Relaxed structures from a DFT study of the gas-phase silylation TiCl4 + Si2H6 → Ti(SiH3)Cl3 + SiH3Cl

They can include metastable forms and fragments. Learned potentials proposed many of the starting structures.

A free molecule (3 Cl, 3 H, 1 Si and 1 Ti atoms, singlet), relaxed in ωB97X-D3(BJ):
8
pbc="F F F"
Ti 0.498 0.495 -1.132
Cl -1.358 0.531 -2.253
Cl 1.913 -1.101 -1.527
Cl 1.244 2.358 -0.307
Si -0.44 -0.438 1.001
H -1.04 -1.767 0.717
H -1.478 0.494 1.513
H 0.661 -0.572 1.988
